Relaxed structures from a DFT study of Rh on Cu's site in Cu (Fm-3m)

They can include metastable forms and reference structures, such as a clean host or a free molecule. Learned potentials proposed many of the starting structures, and made any amorphous part.

A periodic cell (Cu107Rh), relaxed in PBEsol:
108
Lattice="0 0 10.6901 10.6901 0 0 0 10.6901 0" pbc="T T T"
Cu 1.779 0.003 1.781
Cu 5.32 0.003 1.801
Cu 8.929 0.003 1.801
Cu 0.005 1.791 1.784
Cu 3.554 1.791 1.784
Cu 7.124 1.807 1.8
Cu 1.78 3.571 1.782
Cu 5.336 3.574 1.784
Cu 8.912 3.575 1.784
Cu 0.002 5.349 1.783
Cu 3.557 5.348 1.782
Cu 7.124 5.348 1.781
Cu 1.779 7.126 1.782
Cu 5.337 7.124 1.784
Cu 8.912 7.123 1.784
Cu 0.005 8.905 1.784
Cu 3.553 8.906 1.784
Cu 7.124 8.889 1.801
Cu 0.005 0.003 3.567
Cu 3.554 0.003 3.567
Cu 7.125 0.003 3.563
Cu 1.779 1.79 3.564
Cu 5.337 1.791 3.566
Cu 8.913 1.791 3.568
Cu 0.001 3.57 3.563
Cu 3.558 3.57 3.563
Cu 7.125 3.574 3.567
Cu 1.779 5.348 3.563
Cu 5.338 5.349 3.564
Cu 8.911 5.348 3.564
Cu 0.001 7.127 3.563
Cu 3.558 7.127 3.563
Cu 7.124 7.123 3.566
Cu 1.779 8.907 3.564
Cu 5.337 8.905 3.567
Cu 8.912 8.906 3.567
Cu 1.779 0.003 5.341
Cu 5.34 0.003 5.342
Cu 8.91 0.003 5.342
Cu 0.002 1.79 5.341
Cu 3.557 1.79 5.341
Cu 7.125 1.788 5.342
Cu 1.779 3.57 5.341
Cu 5.338 3.571 5.341
Cu 8.911 3.571 5.341
Cu 0.001 5.348 5.341
Cu 3.558 5.348 5.341
Cu 7.125 5.348 5.341
Cu 1.779 7.127 5.341
Cu 5.338 7.126 5.342
Cu 8.911 7.126 5.341
Cu 0.002 8.907 5.341
Cu 3.557 8.907 5.341
Cu 7.124 8.908 5.341
Cu 0.005 0.003 7.116
Cu 3.554 0.003 7.116
Cu 7.124 0.003 7.118
Cu 1.779 1.79 7.119
Cu 5.337 1.792 7.115
Cu 8.912 1.791 7.115
Cu 0.001 3.57 7.12
Cu 3.558 3.57 7.12
Cu 7.124 3.573 7.116
Cu 1.779 5.348 7.12
Cu 5.338 5.348 7.119
Cu 8.911 5.348 7.119
Cu 0.001 7.127 7.12
Cu 3.558 7.127 7.12
Cu 7.124 7.123 7.116
Cu 1.78 8.907 7.119
Cu 5.337 8.906 7.115
Cu 8.912 8.905 7.116
Cu 1.779 0.003 8.901
Cu 5.32 0.004 8.882
Cu 8.929 0.003 8.883
Cu 0.005 1.791 8.898
Cu 3.554 1.791 8.899
Cu 7.124 1.808 8.882
Cu 1.779 3.571 8.9
Cu 5.337 3.574 8.899
Cu 8.912 3.575 8.898
Cu 0.002 5.348 8.9
Cu 3.557 5.348 8.9
Cu 7.124 5.348 8.901
Cu 1.779 7.126 8.9
Cu 5.337 7.123 8.898
Cu 8.912 7.122 8.899
Cu 0.005 8.905 8.899
Cu 3.553 8.906 8.899
Cu 7.124 8.889 8.882
Cu 0.002 0.003 10.686
Cu 3.557 0.003 10.686
Rh 7.125 0.004 10.687
Cu 1.779 1.788 10.686
Cu 5.321 1.807 10.687
Cu 8.929 1.808 10.686
Cu 0.005 3.574 10.686
Cu 3.554 3.573 10.686
Cu 7.125 3.57 10.686
Cu 1.78 5.348 10.686
Cu 5.34 5.348 10.686
Cu 8.91 5.348 10.686
Cu 0.005 7.123 10.686
Cu 3.554 7.123 10.686
Cu 7.124 7.126 10.686
Cu 1.779 8.908 10.687
Cu 5.321 8.889 10.687
Cu 8.929 8.889 10.687
